Relaxed surfaces of SnGeS3 (P21/c)

Miller indices refer to the conventional cell with roughly a = 7.3 Å, b = 10.2 Å, c = 6.9 Å, beta = 105.1°. A slab's termination, or an adsorbate's site, needn't be the most stable one. Unless it was free, the lattice is the bulk crystal's, which may come from another functional.

A (100) slab (8 Ge, 24 S and 8 Sn atoms), relaxed in r2SCAN+rVV10:
40
Lattice="6.8494 0 0 0 10.1399 0 0 0 28.5242" pbc="T T F"
S 0.45 7.365 7.036
S 3.875 7.845 7.036
Ge 2.211 7.249 8.406
Ge 5.636 7.961 8.406
S 2.503 5.174 9.132
S 5.927 10.036 9.132
Sn 3.303 0.78 9.825
Sn 6.728 4.29 9.825
S 5.662 6.785 10.268
S 2.237 8.425 10.268
S 0.866 1.718 11.128
S 4.291 3.352 11.128
Sn 3.203 5.867 11.563
Sn 6.628 9.343 11.563
S 3.976 0.103 12.257
S 0.551 4.967 12.257
Ge 4.313 2.166 12.974
Ge 0.888 2.904 12.974
S 5.274 7.276 14.185
S 1.85 7.934 14.185
S 6.098 2.206 14.339
S 2.673 2.864 14.339
Ge 0.21 7.235 15.551
Ge 3.635 7.974 15.551
S 0.548 5.173 16.267
S 3.972 10.037 16.267
Sn 1.32 0.797 16.961
Sn 4.745 4.273 16.961
S 3.657 6.788 17.396
S 0.232 8.421 17.396
S 5.71 1.715 18.256
S 2.286 3.355 18.256
Sn 1.22 5.85 18.699
Sn 4.645 9.359 18.699
S 2.02 0.104 19.392
S 5.445 4.966 19.392
Ge 2.312 2.179 20.119
Ge 5.737 2.891 20.119
S 4.073 2.295 21.489
S 0.648 2.775 21.489

A (210) slab (16 Ge, 48 S and 16 Sn atoms), relaxed in r2SCAN+rVV10:
80
Lattice="6.8494 0 0 -1.917 21.4724 0 0 0 29.6264" pbc="T T F"
S 1.935 20.47 7.118
S -1.479 19.994 7.274
Sn -0.19 5.718 7.938
S 5.941 1.738 8.376
Ge 3.707 21.009 8.363
Ge 0.279 20.317 8.621
Sn 3.34 2.763 8.718
S 4.284 5.606 8.998
S 0.64 7.53 9.511
S 0.893 4.111 9.719
S 2.216 0.553 10.008
S 0.592 18.578 9.954
S 1.917 10.87 10.437
S 3.723 20.525 10.511
S 5.32 10.336 10.617
Sn 6.564 1.774 10.937
Sn 4.802 17.941 10.938
Ge 0.923 5.959 10.979
S 3.959 2.952 11.238
Ge 4.343 5.14 11.15
Ge 3.683 11.412 11.691
S 3.997 13.611 11.679
Ge 0.251 10.706 11.919
Sn 1.364 14.623 12.044
Sn 1.259 20.036 12.03
S 2.727 6.236 12.269
S 2.365 17.494 12.417
S 6.101 5.647 12.456
S -1.069 15.999 12.936
S -1.39 19.43 12.975
S 0.566 8.997 13.293
S 0.275 12.431 13.299
S 1.86 1.383 13.798
S 3.706 10.95 13.845
S 5.274 0.743 14.024
Sn 4.797 8.409 14.238
Sn 4.678 13.694 14.211
Ge -1.04 17.702 14.312
Ge 2.388 16.973 14.548
S 2.016 14.799 14.566
Ge 3.643 1.879 15.078
S 4.015 4.053 15.06
Ge 0.221 1.15 15.315
Sn 1.353 5.158 15.415
Sn 1.234 10.443 15.389
S 0.756 18.109 15.602
S 2.324 7.902 15.782
S 4.171 17.469 15.828
S 5.756 6.421 16.327
S 5.465 9.855 16.334
S 0.251 2.853 16.691
S -1.345 20.894 16.651
S 3.666 1.358 17.209
S -0.07 13.205 17.17
S 3.304 12.616 17.357
Sn 4.667 4.229 17.583
Sn 2.855 20.289 17.596
Ge 5.779 8.146 17.708
S 2.034 5.241 17.947
Ge 2.347 7.44 17.935
S 2.072 15.9 18.388
Ge 1.688 13.712 18.476
Ge 5.108 12.893 18.647
Sn 1.229 0.911 18.689
Sn -0.533 17.078 18.689
S 0.711 8.516 19.009
S 0.391 19.799 19.115
S 4.114 7.982 19.189
S 3.815 18.299 19.619
S 5.438 0.274 19.672
S 5.138 14.741 19.907
S 5.391 11.322 20.115
S 1.747 13.247 20.628
Sn 2.691 16.089 20.909
Ge 3.835 20.007 21.005
S 0.09 17.114 21.25
Ge 0.407 19.315 21.263
Sn -0.629 13.134 21.689
S -1.257 20.331 22.352
S 2.178 19.855 22.509

A (110) slab (8 Ge, 24 S and 8 Sn atoms), relaxed in r2SCAN+rVV10:
40
Lattice="6.8494 0 0 -1.917 12.3535 0 0 0 26.3639" pbc="T T F"
Sn 4.738 10.831 7.575
S 0.598 0.666 8.597
S 1.895 4.192 8.592
S 2.357 10.967 8.633
S 5.308 3.7 8.915
S 4.018 7.148 9.077
Sn 1.41 8.191 9.144
Ge 3.671 5.026 9.655
S -1.033 9.778 9.721
Ge 0.239 4.385 10.087
Ge -1.01 11.893 10.426
Ge 2.41 11.123 10.833
S 0.252 6.395 10.999
S 2.005 9.054 11.527
S 2.724 0.168 11.575
Sn 4.62 7.819 11.56
S 0.585 3.07 11.836
S 3.677 5.148 11.853
S 4.17 11.979 11.942
Sn 4.823 2.738 12.914
Sn 1.207 5.061 13.45
S -0.057 8.173 14.422
S 2.353 2.65 14.511
S 5.446 4.729 14.527
S 3.307 7.631 14.789
S 2.109 11.098 14.837
Sn -0.507 12.333 14.804
S 5.779 1.404 15.364
Ge 1.704 9.03 15.531
Ge 5.124 8.259 15.937
Ge 5.792 3.413 16.277
S 5.146 10.374 16.642
Ge 2.359 2.772 16.709
Sn 2.704 11.961 17.22
S 2.012 0.65 17.287
S 0.723 4.099 17.448
S 1.757 9.185 17.731
S 4.136 3.607 17.772
S 5.432 7.133 17.767
Sn -0.624 9.321 18.788
